Relaxed structures: NaTa0.25Sb0.75O3/PbTiO3 on SrHf0.25Ti0.75O3(001)

Each layer is strained to the substrate's lattice, and an alloy is one ordered cell. In a superlattice, the layers' middles were held while the interfaces relaxed.

Bulk NaTa0.25Sb0.75O3, strained in its (001) plane, started from a⁻a⁻c⁺ tilts (NaTa0.25Sb0.75O3), relaxed in r2SCAN:
{"group": "P-1", "cell": {"a": 5.588, "b": 5.588, "c": 7.642, "alpha": 90.01, "beta": 90.03, "gamma": 90.0}, "sites": [["Na", "2i", 0.0089, 0.4775, 0.75], ["Na", "2i", 0.4935, 0.9755, 0.7502], ["O", "2i", 0.0758, 0.9907, 0.2511], ["O", "2i", 0.2184, 0.7189, 0.5435], ["O", "2i", 0.2307, 0.7312, 0.963], ["O", "2i", 0.2695, 0.231, 0.9615], ["O", "2i", 0.2823, 0.2196, 0.5458], ["O", "2i", 0.4128, 0.483, 0.2503], ["Sb", "1b", 0, 0, 0.5], ["Sb", "1e", 0.5, 0.5, 0], ["Sb", "1h", 0.5, 0.5, 0.5], ["Ta", "1a", 0, 0, 0]]}

Bulk NaTa0.25Sb0.75O3, strained in its (001) plane, started from a⁻a⁻c⁻ tilts (NaTa0.25Sb0.75O3), relaxed in r2SCAN:
{"group": "P-1", "cell": {"a": 5.588, "b": 5.588, "c": 7.642, "alpha": 90.01, "beta": 90.03, "gamma": 90.0}, "sites": [["Na", "2i", 0.009, 0.4775, 0.75], ["Na", "2i", 0.4935, 0.9755, 0.7502], ["O", "2i", 0.0758, 0.9906, 0.2511], ["O", "2i", 0.2183, 0.7189, 0.5435], ["O", "2i", 0.2307, 0.7312, 0.963], ["O", "2i", 0.2694, 0.2311, 0.9615], ["O", "2i", 0.2823, 0.2196, 0.5458], ["O", "2i", 0.4128, 0.483, 0.2503], ["Sb", "1b", 0, 0, 0.5], ["Sb", "1e", 0.5, 0.5, 0], ["Sb", "1h", 0.5, 0.5, 0.5], ["Ta", "1a", 0, 0, 0]]}

A superlattice of the two layers (11 Na, 72 O, 13 Pb, 8 Sb, 3 Ta and 13 Ti atoms), relaxed in r2SCAN:
120
Lattice="5.588 0 0 0 5.588 0 -0.0113 0.0037 46.4849" pbc="T T T"
Ta 5.577 5.512 0.045
Ti 2.77 2.676 0.078
O 4.204 1.468 0.16
O 4.172 4.252 0.176
O 0.396 0.086 1.943
Na 5.566 2.65 1.908
O 2.413 2.854 1.922
Na 2.799 5.408 1.917
O 3.989 1.196 3.499
O 4.393 3.996 3.501
Sb 2.796 2.787 3.83
Sb 5.581 5.587 3.842
O 1.202 1.582 4.166
O 1.59 4.376 4.156
Na 2.755 0.139 5.732
O 3.28 2.702 5.735
Na 0.045 2.927 5.736
O 5.156 5.526 5.735
O 1.502 4.298 7.348
O 1.285 1.503 7.36
Ta 5.584 0.001 7.642
Sb 2.79 2.795 7.642
O 4.078 1.292 7.937
O 4.295 4.087 7.925
O 0.419 0.054 9.561
Na 5.533 2.67 9.553
O 2.302 2.891 9.555
Na 2.825 5.453 9.551
O 4.005 1.229 11.114
O 4.362 4.019 11.131
Sb 5.582 0.002 11.463
Sb 2.788 2.796 11.463
O 1.214 1.573 11.796
O 1.571 4.363 11.813
Na 2.751 0.139 13.376
O 3.274 2.701 13.371
Na 0.043 2.922 13.374
O 5.157 5.538 13.365
O 1.275 1.51 14.989
O 1.502 4.306 15.005
Ta 5.575 0.011 15.279
Sb 2.786 2.797 15.276
O 4.064 1.289 15.567
O 4.295 4.084 15.565
O 0.384 0.095 17.195
Na 5.54 2.69 17.192
O 2.313 2.851 17.185
Na 2.805 5.457 17.176
O 3.978 1.22 18.806
O 4.341 4.041 18.768
Sb 5.571 0.011 19.096
Sb 2.777 2.79 19.091
O 1.573 4.395 19.305
O 1.178 1.615 19.408
O 3.104 2.897 21.013
O 5.33 5.559 21.022
Na 5.567 2.738 21.221
Pb 2.764 5.509 21.195
O 1.381 1.486 22.863
O 1.39 4.269 22.878
Ti 2.793 2.667 22.989
Ti 5.568 5.472 22.996
O 4.185 1.461 23.104
O 4.161 4.277 23.127
O 0.124 0.107 24.937
Pb 0.005 2.573 24.911
O 2.649 2.885 24.937
Pb 2.787 5.365 24.959
O 4.194 1.472 26.818
O 4.165 4.269 26.812
Ti 2.79 2.663 26.9
Ti -0.006 5.462 26.903
O 1.373 1.471 26.998
O 1.397 4.266 26.991
O 5.451 0.071 28.856
Pb 0 2.635 28.857
O 2.906 2.873 28.855
Pb 2.786 5.425 28.864
O 1.382 1.405 30.715
O 1.39 4.199 30.715
Ti 5.577 0.004 30.812
Ti 2.783 2.798 30.812
O 4.176 1.397 30.908
O 4.184 4.191 30.908
O 0.12 0.003 32.771
Pb 2.792 0.004 32.771
O 2.652 2.797 32.771
Pb 5.568 2.798 32.771
O 4.176 1.397 34.634
O 4.184 4.191 34.634
Ti 5.577 0.004 34.73
Ti 2.783 2.798 34.73
O 1.382 1.405 34.827
O 1.39 4.199 34.827
Pb 2.774 0.003 36.689
O 5.446 0.004 36.689
Pb -0.002 2.797 36.689
O 2.914 2.798 36.689
O 1.369 1.476 38.552
O 1.4 4.273 38.551
Ti 5.57 5.487 38.629
O 4.188 1.46 38.727
Ti 2.788 2.689 38.651
O 4.177 4.257 38.726
O 0.112 0.107 40.606
Pb 0.002 2.578 40.597
O 2.661 2.907 40.603
Pb 2.768 5.356 40.597
O 4.206 1.484 42.466
O 4.165 4.28 42.462
Ti 5.563 5.473 42.534
Ti 2.792 2.666 42.597
O 1.373 1.482 42.659
O 1.393 4.28 42.66
O 5.41 0.102 44.525
Pb 5.571 2.622 44.498
O 2.956 2.903 44.517
Pb 2.759 5.368 44.504
O 1.386 1.454 46.285
O 1.392 4.237 46.293
